Relaxed structures from a DFT study of an O vacancy near the interface of orthorhombic Hf0.5Zr0.5O2(100) on amorphous SiO2

They can include metastable forms and reference structures, such as a clean host or a free molecule. Learned potentials proposed many of the starting structures, and made any amorphous part.

A periodic cell (Hf50O347Si74Zr50), relaxed in HSE06:
521
Lattice="11.3553 11.343 0 -11.2586 11.343 0 0 0 25.8547" pbc="T T T"
O 0.665 1.192 0.031
O -1.549 19.302 0.008
O 2.948 6.058 0.087
O -1.568 7.943 0.101
O 2.953 17.269 0.13
O -0.083 21.593 0.07
O -6.295 7.572 0.174
O 5.02 7.662 0.229
O -4.005 8.854 0.197
O -0.012 10.109 0.187
O -4.544 12.382 0.212
O 6.821 12.424 0.198
O 0.413 6.739 0.266
O 7.324 8.865 0.254
O -8.845 10.773 0.339
O -1.955 13.195 0.311
O 9.395 13.264 0.268
O 0.42 18.108 0.31
O 2.522 10.915 0.384
O -6.335 15.53 0.408
O 4.97 15.454 0.375
Hf 1.196 4.91 0.805
Hf -7.74 9.102 0.872
Zr -2.163 15.452 0.95
Hf 1.138 16.279 0.944
Zr -2.168 4.158 0.964
Hf 3.622 9.27 1.001
Zr 2.452 13.126 0.953
Zr 0.019 19.919 1.218
Zr 4.617 5.867 1.324
Zr -4.534 10.648 1.319
Zr 6.823 10.688 1.286
Zr 4.704 17.122 1.307
Hf -3.112 7.404 1.391
Zr 0.02 8.418 1.375
Hf -0.805 11.874 1.44
Hf 10.473 11.941 1.422
Zr -8.696 12.785 1.367
Hf -5.392 14.146 1.367
Hf 5.971 14.115 1.361
Hf -3.038 18.73 1.395
O -2.567 10.771 1.785
O 8.775 10.763 1.762
O 4.284 12.977 1.791
O -0.333 3.854 1.883
O -4.73 6.207 1.878
O 1.944 8.544 1.881
O -0.366 15.08 1.858
O -4.673 17.571 1.883
O 1.919 19.853 1.871
O 5.277 10.082 2.379
O -6.104 10.162 2.431
O -3.604 14.698 2.431
O 2.044 14.734 2.439
O 7.707 14.691 2.438
O 0.767 1.089 2.524
O 2.067 3.22 2.48
O 2.984 5.54 2.537
O 0.947 12.422 2.459
O -2.438 5.622 2.596
O 4.189 7.836 2.65
O -7.157 7.908 2.603
O -1.55 7.967 2.622
O 3.205 16.929 2.629
O -2.377 16.958 2.59
O -1.383 19.275 2.559
O -0.25 21.557 2.702
O -0.316 10.205 2.752
O -4.803 12.438 2.761
O 6.513 12.364 2.754
O 0.599 6.54 2.929
O 7.47 8.728 2.943
O -3.925 8.794 2.884
O -8.37 11.301 2.92
O 0.74 17.555 2.93
O 5.309 15.437 2.969
O -6.006 15.488 2.977
O -1.564 1.708 3.074
O 3.001 10.817 3.086
O -1.473 12.978 3.1
Zr 0.211 2.877 3.616
Zr 2.412 7.369 3.615
Zr 4.619 11.875 3.628
Zr 0.285 14.189 3.61
Zr -4.203 16.488 3.649
Zr 2.457 18.679 3.6
Zr -4.267 5.134 3.656
Zr -2.09 9.732 3.743
Zr 9.243 9.706 3.723
Zr -6.577 11.97 3.704
Hf -5.702 8.628 3.948
Hf 3.405 4.085 3.978
Hf -1.057 6.361 4.048
Hf 5.645 8.604 3.958
Hf -10.099 10.937 4.013
Hf 1.238 10.902 4.006
Hf -3.297 13.193 4.017
Hf 7.977 13.181 4.024
Hf 3.455 15.438 4.013
Hf -0.964 17.654 4.017
O -0.955 4.308 4.536
O -5.488 6.571 4.462
O 5.85 6.569 4.488
O 1.285 8.848 4.538
O -3.236 11.15 4.541
O 8.118 11.136 4.538
O 3.569 13.372 4.483
O -0.912 15.606 4.526
O 1.352 20.201 4.491
O -7.666 13.427 4.568
O -6.266 10.354 5.038
O 5.076 10.362 5.021
O 0.552 12.646 5.038
O -1.677 19.456 5.048
O 0.5 1.314 5.055
O 2.759 5.84 5.069
O -1.752 8.128 5.087
O -3.968 14.925 5.051
O 7.338 14.925 5.06
O 2.8 17.177 5.1
O 1.662 3.58 5.224
O -2.868 5.854 5.234
O -7.379 8.1 5.244
O 1.722 14.914 5.229
O -2.782 17.189 5.225
O 3.953 8.108 5.262
O -0.614 10.401 5.297
O -0.535 21.749 5.275
O -5.074 12.659 5.36
O 6.242 12.658 5.353
O -4.332 8.857 5.636
O 6.989 8.854 5.648
O 0.182 6.572 5.726
O -8.811 11.134 5.681
O 2.477 11.131 5.738
O 9.231 13.409 5.745
O 4.74 15.638 5.696
O -6.566 15.658 5.705
O 0.253 17.914 5.699
O -2.084 13.399 5.754
Zr -2.206 4.112 6.303
Zr 4.574 6.363 6.272
Zr 0.071 8.662 6.284
Zr -4.456 10.905 6.304
Zr 6.854 10.909 6.285
Zr -8.953 13.188 6.295
Zr 2.352 13.17 6.291
Zr -2.157 15.446 6.303
Zr 4.618 17.71 6.267
Zr 0.125 19.996 6.262
Hf 1.351 5.167 6.645
Hf -3.202 7.463 6.604
Hf -7.669 9.706 6.611
Hf 3.645 9.704 6.611
Hf -0.899 12.004 6.621
Hf 10.403 12.009 6.625
Hf 1.407 16.502 6.649
Hf -3.141 18.794 6.589
Hf 5.897 14.25 6.665
Hf -5.426 14.263 6.665
O -4.895 6.279 7.115
O 1.917 8.607 7.148
O -4.838 17.624 7.117
O 1.962 19.942 7.128
O -0.37 4.021 7.178
O -2.64 10.877 7.19
O 8.674 10.877 7.183
O -7.139 13.139 7.226
O 4.175 13.133 7.201
O -0.321 15.365 7.173
O 0.825 1.161 7.603
O 5.401 10.266 7.643
O 0.867 12.51 7.596
O -1.365 19.328 7.63
O 3.127 5.702 7.666
O -1.422 7.99 7.653
O -5.915 10.266 7.654
O -3.65 14.811 7.712
O 7.668 14.81 7.716
O 3.186 17.036 7.672
O -2.542 5.724 7.844
O -0.281 10.251 7.837
O -2.491 17.063 7.841
O -0.23 21.589 7.825
O 1.979 3.431 7.938
O -7.045 8.013 7.858
O 4.264 8.015 7.871
O 2.029 14.771 7.937
O -4.749 12.534 7.992
O 6.563 12.537 7.987
O 0.753 6.304 8.338
O -3.799 8.62 8.311
O 7.518 8.608 8.312
O 0.803 17.648 8.328
O -1.536 1.796 8.417
O -8.247 10.858 8.358
O 3.072 10.858 8.376
O -1.493 13.142 8.421
O 5.289 15.345 8.413
O -6.025 15.354 8.416
Zr -4.371 5.249 8.912
Zr 2.498 7.459 8.878
Zr -2.085 9.768 8.892
Zr 9.221 9.765 8.882
Zr -4.322 16.597 8.911
Zr 2.546 18.799 8.872
Zr 0.177 2.914 8.954
Zr -6.522 12.012 8.967
Zr 4.79 12.01 8.96
Zr 0.226 14.254 8.95
Hf 1.223 10.847 9.149
Hf -10.092 10.855 9.145
Hf -1.098 6.449 9.181
Hf -1.049 17.789 9.174
Hf -5.613 8.736 9.289
Hf 5.702 8.734 9.284
Hf 3.472 15.404 9.349
Hf 3.42 4.062 9.356
Hf -3.334 13.3 9.351
Hf 7.977 13.298 9.352
O 1.267 20.143 9.647
O -5.599 6.647 9.684
O 5.705 6.645 9.687
O 1.212 8.796 9.658
O -0.986 4.386 9.831
O -0.941 15.73 9.825
O -3.001 11.312 9.982
O 8.307 11.31 9.972
O -7.723 13.343 10.008
O 3.591 13.342 9.999
O 0.635 1.247 10.109
O 0.699 12.588 10.094
O 2.736 5.854 10.249
O -1.706 8.187 10.232
O -6.147 10.496 10.248
O 5.179 10.499 10.235
O 2.785 17.197 10.244
O -1.652 19.527 10.222
O -2.89 6 10.399
O -0.591 10.41 10.366
O -3.955 15.08 10.403
O 7.356 15.08 10.406
O -2.843 17.346 10.397
O -0.542 21.75 10.36
O -7.413 8.228 10.543
O 1.606 3.572 10.635
O 3.895 8.233 10.552
O -5.064 12.827 10.637
O 6.25 12.828 10.634
O 1.658 14.915 10.624
O -4.284 8.99 10.934
O 7.032 8.99 10.932
O 0.01 6.585 11.011
O -6.595 15.68 11.05
O 4.718 15.679 11.042
O 0.064 17.929 10.999
O -2.142 2.243 11.138
O -9.039 10.876 11.115
O 2.267 10.87 11.12
O -2.101 13.588 11.142
Zr 4.456 6.437 11.447
Zr 0.126 8.697 11.446
Zr 4.508 17.774 11.442
Zr 0.179 20.037 11.435
Zr -2.261 4.305 11.493
Zr -9.089 12.92 11.522
Zr 2.225 12.917 11.511
Zr -2.218 15.651 11.489
Zr -4.574 10.994 11.684
Zr 6.743 10.993 11.678
Hf -1.291 11.781 11.667
Hf 10.033 11.784 11.665
Hf -3.075 7.587 11.829
Hf 1.279 16.637 11.844
Hf -3.023 18.933 11.829
Hf 1.225 5.294 11.858
O 6.386 6.417 12.149
Hf -5.358 14.418 12.113
Hf 5.956 14.417 12.108
O -4.92 6.402 12.151
O 1.812 8.272 12.291
Hf -7.958 9.53 12.304
Hf 3.344 9.531 12.32
O 1.867 19.611 12.278
O -0.445 4.014 12.532
O -0.392 15.363 12.505
O 0.266 1.511 12.61
O -2.865 11.158 12.601
O 8.456 11.155 12.591
O 0.315 12.852 12.584
O 2.999 5.85 12.829
O 3.053 17.181 12.821
O -1.415 8.208 12.876
O -0.358 10.359 12.944
O -1.361 19.554 12.873
O -0.291 21.699 12.938
O -2.523 5.835 12.984
O 3.509 12.349 12.965
O -7.806 12.356 12.976
O -2.479 17.179 12.985
O -6.146 10.42 13.076
O 5.167 10.418 13.071
O -5.193 12.639 13.139
O 6.124 12.637 13.133
O -6.685 7.763 13.175
O 4.619 7.771 13.181
O -3.81 15.189 13.22
O 7.507 15.183 13.222
O 1.89 3.294 13.29
O 1.94 14.631 13.267
Si 0.277 2.891 13.429
Si 0.325 14.235 13.395
O -4.019 8.317 13.518
O 7.293 8.324 13.52
Si -5.195 7.263 13.564
Si 6.112 7.277 13.564
O -6.731 14.787 13.576
O 4.576 14.781 13.563
O 0.801 5.872 13.78
Si -6.481 11.869 13.784
Si 4.834 11.868 13.775
O 0.852 17.212 13.766
Si -0.979 9.301 14.018
Si -0.911 20.643 14.013
Si -3.481 5.181 14.141
Si -3.446 16.53 14.138
O -8.59 9.875 14.174
O 2.708 9.883 14.187
Si 2.277 6.151 14.325
Si 2.328 17.481 14.314
Si 3.166 3.531 14.396
Si 3.212 14.862 14.379
O -4.801 6.053 14.612
O -4.764 17.405 14.608
O 0.302 8.755 14.817
O -0.234 14.023 14.843
O 0.368 20.086 14.809
O -0.262 2.676 14.887
O -2.119 9.592 15.125
O 9.225 9.604 15.134
O 2.9 4.917 15.172
O 2.523 7.468 15.201
Si 1.869 8.957 15.191
O 2.941 16.242 15.163
O 2.588 18.797 15.187
Si 1.935 20.285 15.177
O -6.514 12.008 15.41
O 4.799 12.005 15.402
O -2.592 4.987 15.472
O -8.378 13.727 15.505
O 2.918 13.704 15.474
O -2.571 16.338 15.478
O -10.882 11.643 16.021
O 0.412 11.633 15.961
Si -0.235 1.772 16.225
Si -0.18 13.111 16.173
Si -7.15 13.162 16.387
Si 4.145 13.158 16.367
O -1.779 7.344 16.453
O 5.119 14.458 16.541
O -1.72 18.689 16.456
Si -2.098 8.93 16.618
O -1.723 12.924 16.599
O 9.571 12.922 16.636
O -6.157 14.444 16.574
Si -2.013 20.279 16.625
Si -1.889 5.758 16.725
O 1.773 9.571 16.709
Si -1.841 17.102 16.718
O 1.852 20.893 16.695
O -0.441 16.35 17.029
O -0.496 5.013 17.091
Si 0.525 10.507 17.147
Si 0.622 21.829 17.17
O 0.552 2.639 17.336
O 0.631 13.986 17.261
O -3.521 9.117 17.42
O 7.821 9.136 17.415
O -0.87 9.683 17.374
O -3.73 14.337 17.409
O 7.543 14.369 17.381
O -0.78 21.014 17.4
Si -5.194 14.845 17.807
Si 6.076 14.883 17.77
O -7.587 12.714 17.889
O 3.708 12.715 17.871
Si -2.486 13.471 17.905
Si 8.769 13.493 17.911
O -2.701 5.542 18.084
Si -0.128 15.151 18.086
O 6.12 16.466 18.138
O -2.618 16.871 18.098
Si -0.208 3.812 18.156
O -5.15 16.423 18.188
O -10.412 11.291 18.541
O 0.752 11.379 18.501
O -1.557 3.096 18.737
O -1.45 14.426 18.711
O -2.994 12.21 18.75
O 8.194 12.253 18.755
Si -4.241 8.869 18.879
Si 7.152 8.883 18.894
Si -3.989 5.774 18.986
Si -3.903 17.103 19.009
O -5.861 8.969 19.142
O -5.677 13.989 19.088
O 5.574 14.059 19.062
O 5.554 9.083 19.212
O -3.984 7.342 19.293
O 7.334 7.336 19.261
Si 4.266 13.158 19.348
O 0.783 15.669 19.284
O 0.686 4.301 19.381
Si -6.997 13.104 19.369
O 1.348 18.231 19.684
O 1.532 6.77 19.755
O 0.773 9.272 19.818
O -3.581 9.923 19.906
O 7.944 9.873 19.898
Si 0.354 10.81 19.965
Si -2.741 11.289 20.043
Si 8.57 11.35 20.035
Si 0.429 22.274 20.03
O -6.589 11.753 20.13
O 0.623 20.693 20.13
O -1.21 10.913 20.227
O 10.148 11.284 20.198
O 4.704 11.848 20.159
Si 1.243 16.758 20.346
O -3.867 5 20.387
O -8.202 8.687 20.439
O 3.304 13.974 20.381
O -3.762 16.366 20.432
Si 1.212 5.349 20.464
Si 1.672 8.175 20.541
O 3.207 8.681 20.502
O -7.904 13.897 20.462
Si -6.592 8.707 20.585
Si 4.81 8.788 20.644
Si 1.619 19.543 20.595
O 2.708 16.425 20.909
O 2.56 4.869 21.174
O 1.068 11.583 21.174
O -10.142 11.733 21.177
O -6.164 15.682 21.223
O -6.105 7.345 21.319
O -3.16 12.149 21.32
O 8.012 12.084 21.333
O 5.127 15.599 21.284
O 5.36 7.441 21.353
Si 3.592 15.199 21.436
Si 3.638 3.756 21.547
O 0.238 16.822 21.622
O 0.146 5.591 21.66
O -6.146 9.829 21.666
O 5.173 9.941 21.726
Si -6.52 11.385 21.709
Si 4.741 11.485 21.742
Si -4.648 15.9 21.698
Si 6.65 15.882 21.681
O 0.995 8.026 22.013
O 1.154 19.213 22.115
O -4.015 14.523 22.235
O 7.343 14.538 22.213
O 3.316 11.663 22.425
Si -3.972 12.933 22.438
Si 7.293 12.953 22.446
O -7.906 11.556 22.477
O -5.457 12.307 22.492
Si 1.736 11.848 22.608
Si -9.466 11.881 22.623
O 5.771 12.43 22.553
O -4.747 5.704 22.806
Si 0.441 6.71 22.805
O -4.693 17.046 22.846
Si 0.512 17.89 22.815
Si -5.804 6.93 22.857
Si 5.575 6.985 22.891
O 3.312 14.953 23.014
O -7.643 14.756 23.133
O 1.405 13.331 23.17
O 1.587 1.989 23.277
O 4.168 6.685 23.603
O 4.185 17.883 23.612
O -0.893 6.826 23.703
O -5.115 8.145 23.704
O -10.086 10.843 23.715
O 1.236 10.787 23.735
O -0.831 18.065 23.684
O 1.665 6.344 23.771
O 6.286 8.168 23.761
O -3.186 12.687 23.832
O 8.129 12.722 23.815
O 1.677 17.418 23.818
Si 2.49 14.112 24.129
Si 2.639 2.764 24.283
Si 2.902 6.984 24.595
Si 2.909 18.129 24.594
O 3.345 13.056 24.979
O 2.787 8.511 25.101
O 2.758 19.672 25.053
Si -5.371 8.624 25.203
Si 5.959 8.673 25.239
O 1.83 3.764 25.254
Si -1.094 6.44 25.28
Si 1.165 10.97 25.326
Si -10.179 11.083 25.296
Si -3.342 13.203 25.329
Si 7.999 13.268 25.301
Si -1.048 17.764 25.28
O -7.887 13.152 25.367
O -0.655 4.793 25.505
O 1.852 14.85 25.489
O -0.578 16.124 25.536
O -6.092 10.023 25.605
O 5.293 10.108 25.598
O -3.814 14.716 25.648
O 7.512 14.763 25.661
O -2.671 5.908 25.826
O 0.624 12.445 25.794
O -2.608 17.229 25.829
